Relaxed surfaces of BaGeO3 (Cmcm)

Miller indices refer to the conventional cell with roughly a = 13.2 Å, b = 7.7 Å, c = 10.8 Å. A slab's termination, or an adsorbate's site, needn't be the most stable one. Unless it was free, the lattice is the bulk crystal's, which may come from another functional.

A (423) slab (30 Ba, 30 Ge and 90 O atoms), relaxed in r2SCAN with the first 89 atoms held:
150
Lattice="13.2846 0 0 -2.2139 20.0785 0 0 0 30.4181" pbc="T T F"
Ba 4.499 1.961 12.123
O 0.327 9.433 12.162
O 7.214 6.437 12.285
Ge -0.844 19.296 12.282
O 8.675 8.812 12.518
O 11.299 10.955 12.537
O 6.46 11.7 12.536
Ba 8.891 19.909 12.513
Ge -0.29 11.003 12.801
O 3.95 15.554 12.824
Ge -0.845 16.024 12.802
Ba 2.327 17.64 12.761
O 0.637 20.023 12.762
O 11.396 6.685 13.058
O 8.683 4.257 13.245
Ba 8.933 15.51 13.152
O 3.944 10.996 13.541
Ba 2.255 13.379 13.542
Ge 5.426 14.996 13.501
O 0.631 15.466 13.479
Ge 4.872 20.016 13.502
O 11.405 2.129 13.785
Ba 8.975 11.111 13.79
O -1.878 19.32 13.768
O 6.567 20.065 13.766
O -0.419 4.504 14.018
Ge 5.426 11.724 14.021
O 6.468 1.508 14.142
O 4.057 6.728 14.072
Ba 2.296 8.98 14.18
O 11.409 16.453 14.219
Ge 12.452 6.237 14.339
O 0.536 11.233 14.288
O 5.011 13.456 14.343
Ba 8.903 6.85 14.571
O 6.472 15.832 14.575
O 9.096 17.975 14.595
O 4.257 18.719 14.593
Ba 2.338 4.581 14.819
O 0.649 6.964 14.82
O 3.962 2.495 14.882
Ge 12.452 2.965 14.86
Ge 10.792 18.023 14.858
O 9.194 13.704 15.116
Ba 8.945 2.451 15.209
O 6.481 11.276 15.302
O 0.643 2.407 15.536
Ba 2.266 0.321 15.599
Ge 5.438 1.937 15.558
Ge 4.883 6.958 15.56
O 1.741 18.016 15.598
O 11.418 6.261 15.825
O 6.579 7.006 15.823
O 9.203 9.149 15.843
Ba 6.772 18.13 15.848
O 10.664 11.524 16.076
O 1.854 13.747 16.13
Ge 3.223 18.743 16.079
O 4.266 8.527 16.199
Ba 0.094 16 16.238
O 11.421 3.394 16.277
O -1.666 18.253 16.346
O 5.023 0.398 16.4
Ge 10.25 13.257 16.397
O 6.484 2.773 16.633
Ba 6.7 13.87 16.628
O 9.108 4.916 16.652
O 4.269 5.661 16.651
Ge 10.804 4.964 16.916
O 1.759 9.514 16.939
Ge 10.249 9.985 16.917
Ba 0.136 11.601 16.876
O 11.731 13.984 16.877
O 9.206 0.645 17.173
Ba 6.742 9.471 17.267
O 4.279 18.296 17.36
Ge 3.235 8.956 17.616
O 11.725 9.427 17.594
Ge 2.681 13.977 17.617
O 1.753 4.957 17.656
Ba 0.064 7.34 17.657
Ba 6.784 5.072 17.905
O 9.216 13.281 17.883
O 4.377 14.025 17.881
O 7.001 16.169 17.9
Ge 3.235 5.684 18.136
O 8.462 18.544 18.133
Ba 0.106 2.941 18.295
O 2.064 15.547 18.257
O 8.592 5.567 7.781
O 0.11 12.848 9.106
Ge 9.114 5.857 9.317
O 0.283 8.025 9.805
O 10.754 5.88 9.964
O 8.617 7.514 10.011
O 1.864 10.562 9.989
O 6.034 12.812 10.013
Ba 4.415 14.687 10.135
Ge 1.27 12.237 10.175
O 8.462 4.555 10.529
Ba 11.256 12.986 10.582
O 2.775 13.057 10.583
Ge 1.328 8.983 10.709
Ba 4.493 10.557 10.818
Ba 11.237 8.232 10.937
O 6.075 8.573 11.023
O -2.025 19.907 11.208
Ge 7.663 7.98 11.403
O 2.845 8.437 11.397
Ge 7.022 12.989 11.415
O 8.724 13.122 11.534
Ba 4.621 6.584 11.552
Ba 10.906 4.307 11.785
O 0.362 12.317 11.755
O 11.323 15.141 11.839
O 5.892 4.043 11.922
Ge 7.517 4.683 12.003
O 6.427 14.616 12.032
O -0.335 17.579 12.024
O 3.95 19.836 12.055
O 9.079 10.397 18.218
O 11.749 5.098 18.335
Ge 10.386 0.21 18.415
O 11.996 0.882 18.448
O 2.736 7.388 18.363
O 4.361 9.814 18.564
O 6.844 11.871 18.596
O 2.093 12.644 18.611
Ba 6.995 0.581 18.73
O -0.443 16.559 18.898
Ge 8.547 11.958 18.984
Ge 8.024 16.973 19.027
Ba 11.073 18.285 18.995
O 4.43 5.034 19.167
O 9.595 16.377 19.411
O -0.418 12.125 19.564
Ba 4.387 16.722 19.561
Ge 1.025 16.017 19.687
Ba 11.097 14.07 19.811
O 9.423 0.345 19.874
Ba 4.409 11.98 19.887
Ge 1.062 12.746 20.171
O 7.038 17.459 20.39
O 9.203 12.394 20.467
O 0.599 14.486 20.479
O 2.043 17.111 20.484
O 4.939 19.101 20.508
Ge 6.6 19.103 21.116
O 2.258 12.173 21.23
O 7.191 19.413 22.619

A (112) slab (18 Ba, 18 Ge and 54 O atoms), relaxed in r2SCAN with the first 46 atoms held:
90
Lattice="7.6393 0 0 0.0202 17.114 0 0 0 30.8947" pbc="T T F"
O 2.607 7.722 12.098
O 1.223 16.133 12.218
Ba 3.882 5.229 12.625
Ba 0.073 13.786 12.625
O 3.369 0.661 12.863
Ge 1.577 0.505 12.991
O 5.198 2.755 13.137
O 6.434 11.228 13.218
O 5.035 14.584 13.479
O 6.251 5.943 13.56
Ge 2.233 8.193 13.706
O 0.44 8.037 13.834
Ba 7.567 3.469 14.072
Ba 3.757 12.026 14.072
O 2.607 9.679 14.479
O 1.203 0.977 14.599
O 2.954 6.917 14.755
Ge 7.007 6.917 14.755
O 2.604 4.152 15.02
O 1.388 12.805 14.953
Ge 5.406 15.073 15.085
O 7.204 14.911 15.218
Ba 3.81 1.796 15.447
Ba 7.639 10.353 15.447
O 0.436 5.796 15.677
Ge 2.234 5.634 15.81
O 6.251 7.901 15.941
O 5.035 16.554 15.875
Ge 0.633 13.789 16.14
O 4.685 13.79 16.14
O 6.416 2.616 16.295
O 5.033 11.027 16.415
Ba 0.053 0.124 16.822
Ba 3.882 8.681 16.822
O 7.199 12.669 17.061
Ge 5.406 12.513 17.189
O 1.388 14.763 17.335
O 2.604 6.122 17.416
O 1.205 9.478 17.676
O 2.421 0.837 17.758
Ge 6.043 3.087 17.904
O 4.25 2.931 18.031
Ba 7.567 6.92 18.27
Ba 3.757 15.477 18.27
O 6.416 4.574 18.677
O 5.033 12.985 18.797
O 6.761 13.693 8.001
O 0.974 2.418 9.382
Ge 6.133 13.463 9.516
O 2.489 10.903 9.587
O 4.305 13.255 9.686
Ba 7.41 0.042 9.928
Ba 3.766 8.986 10.002
Ge 3.228 12.133 10.526
O 6.772 12.057 10.543
O 6.356 14.838 10.629
O 5.212 0.766 10.829
Ge 1.535 3.053 10.839
O 6.241 9.14 11.005
O 3.335 3.029 11.143
Ba 3.915 15.428 11.347
Ba 0.05 6.997 11.396
O 1.177 4.645 11.516
O 4.295 10.992 11.526
Ge 6.096 10.804 11.577
O 2.479 13.071 11.774
Ge 4.408 1.807 11.916
O 0.86 1.855 12.049
O 6.76 1.737 18.846
Ge 3.211 1.786 18.979
O 5.16 7.635 19.121
Ge 1.544 9.902 19.318
O 3.344 9.714 19.369
O 6.462 16.061 19.378
Ba 3.724 5.278 19.548
Ba 7.589 13.709 19.499
O 4.284 0.563 19.751
O 1.398 11.566 19.889
Ge 6.084 0.539 20.055
O 2.407 2.826 20.066
O 1.283 5.868 20.266
O 0.867 8.649 20.352
Ge 4.411 8.573 20.369
Ba 3.874 11.721 20.893
Ba 0.209 3.55 20.966
O 3.334 7.451 21.209
O 5.15 9.803 21.308
Ge 1.506 7.243 21.379
O 6.645 1.174 21.512
O 0.878 7.013 22.893

A (423) slab (30 Ba, 30 Ge and 90 O atoms), relaxed in r2SCAN with the first 63 atoms held:
150
Lattice="13.2846 0 0 -2.2139 20.0785 0 0 0 28.3311" pbc="T T F"
O 0.302 12.724 12.015
Ba 0.053 1.471 12.108
O 10.874 10.296 12.201
O 5.036 1.427 12.435
Ge 9.83 0.956 12.457
Ge 9.276 5.977 12.459
O 6.134 17.036 12.497
Ba 4.445 19.419 12.498
O 2.526 5.281 12.724
O 10.972 6.025 12.722
O 0.311 8.168 12.742
Ba 11.165 17.15 12.747
O 1.772 10.544 12.975
O 6.247 12.767 13.029
Ge 7.616 17.763 12.978
O 8.659 7.547 13.098
Ba 4.487 15.02 13.137
O 2.529 2.414 13.176
O 2.727 17.273 13.245
Ge 1.358 12.276 13.296
O 7.202 19.496 13.299
O 10.877 1.792 13.532
O 8.662 4.68 13.55
Ba 11.093 12.889 13.527
O 0.216 3.936 13.551
Ge 1.912 3.984 13.815
O 6.152 8.534 13.838
Ge 1.358 9.004 13.816
Ba 4.529 10.621 13.775
O 2.84 13.004 13.776
O -1.9 19.743 14.072
Ba 11.135 8.49 14.166
O 8.672 17.316 14.259
Ge 7.628 7.976 14.515
O 2.834 8.447 14.493
Ge 7.074 12.997 14.516
O 6.146 3.977 14.555
Ba 4.457 6.36 14.556
Ba 11.177 4.091 14.804
O 0.324 12.3 14.782
O 8.77 13.045 14.78
O 11.394 15.188 14.799
Ge 7.628 4.704 15.035
O -0.43 17.563 15.032
O 4.045 19.786 15.086
Ba 4.499 1.961 15.194
O 0.327 9.433 15.233
O 6.457 14.567 15.156
O 2.739 4.214 15.302
O 7.214 6.437 15.357
Ge -0.844 19.296 15.353
O 8.675 8.812 15.589
O 11.299 10.955 15.609
O 6.46 11.7 15.607
Ba 8.891 19.909 15.585
Ba 2.327 17.64 15.833
O 0.637 20.023 15.834
Ge -0.29 11.003 15.872
O 3.95 15.554 15.896
Ge -0.845 16.024 15.874
O 11.396 6.685 16.13
Ba 8.933 15.51 16.223
O 8.683 4.257 16.316
O 2.334 18.969 8.057
O 10.555 13.505 8.715
O 2.33 14.24 8.719
Ge 11.397 12.027 8.838
O -0.221 12 8.868
O 4.032 16.652 8.902
O 8.22 18.875 8.968
Ba 8.822 0.725 9.142
Ge 3.477 18.335 9.131
O 10.714 10.556 9.413
Ba 0.173 19.081 9.497
Ge 3.496 15.075 9.614
O 4.987 19.116 9.566
Ba 6.634 16.584 9.794
O 8.164 14.588 9.874
O 2.168 5.726 10.094
Ba 0.231 14.51 10.109
Ge 9.701 14.065 10.314
O 4.979 14.484 10.277
Ge 9.226 19.04 10.354
O 10.933 19.127 10.465
Ba 6.321 12.151 10.562
O 8.182 10.054 10.685
O 2.572 18.378 10.716
O 2.425 1.054 10.838
O 3.977 3.501 10.908
Ba 0.061 10.261 10.931
O 10.885 0.574 11.021
O 8.444 5.622 11.013
Ge 9.7 10.697 10.992
Ge 3.435 5.22 11.119
O 2.541 15.508 11.129
Ba 6.374 8.211 11.167
O 9.608 12.481 11.169
O 10.92 14.897 11.189
O 5.105 10.247 11.345
O 0.228 17.041 11.358
O 4.957 5.959 11.453
O 8.675 17.769 11.499
Ba 0.133 5.893 11.647
O 8.395 1.516 11.659
Ge 3.55 1.989 11.751
Ba 6.64 3.77 11.841
Ge 1.921 17.065 11.757
O 0.677 15.358 16.261
Ge 5.415 14.97 16.602
Ge 4.902 20.018 16.556
Ba 2.191 13.364 16.672
O -1.953 19.297 16.746
O 8.827 0.041 16.845
O 4.022 10.955 16.756
Ba 8.831 11.105 16.753
O 3.9 6.712 16.897
O 11.399 2.161 16.954
O 6.5 1.513 17.127
O 12.74 4.512 17.064
Ba 2.622 8.77 17.2
Ge 5.497 11.726 17.187
O 11.345 16.433 17.229
Ge -0.68 6.276 17.313
O 0.548 11.301 17.316
O 4.966 13.437 17.397
Ba 8.931 6.688 17.467
O 6.557 15.864 17.516
O 0.826 6.945 17.607
O 9.066 17.891 17.607
O 4.368 18.692 17.581
Ba 2.689 4.772 17.799
O 4.047 2.539 17.899
Ge 12.656 2.888 17.879
Ge 10.777 18.012 17.946
O 6.753 11.177 18.205
O 0.915 2.383 18.284
Ba 8.773 2.432 18.261
O 1.821 18.156 18.482
Ge 5.5 1.962 18.632
Ba 2.32 0.121 18.661
O 11.604 6.374 18.891
Ba 6.623 17.94 18.868
Ge 3.298 18.754 19.115
O 5.081 0.42 19.413
O 6.644 2.92 19.446
O -1.813 18.533 19.385
O 11.79 3.407 19.498
O 9.281 4.936 19.455
Ge 10.949 4.884 19.457
O 4.46 18.151 20.196
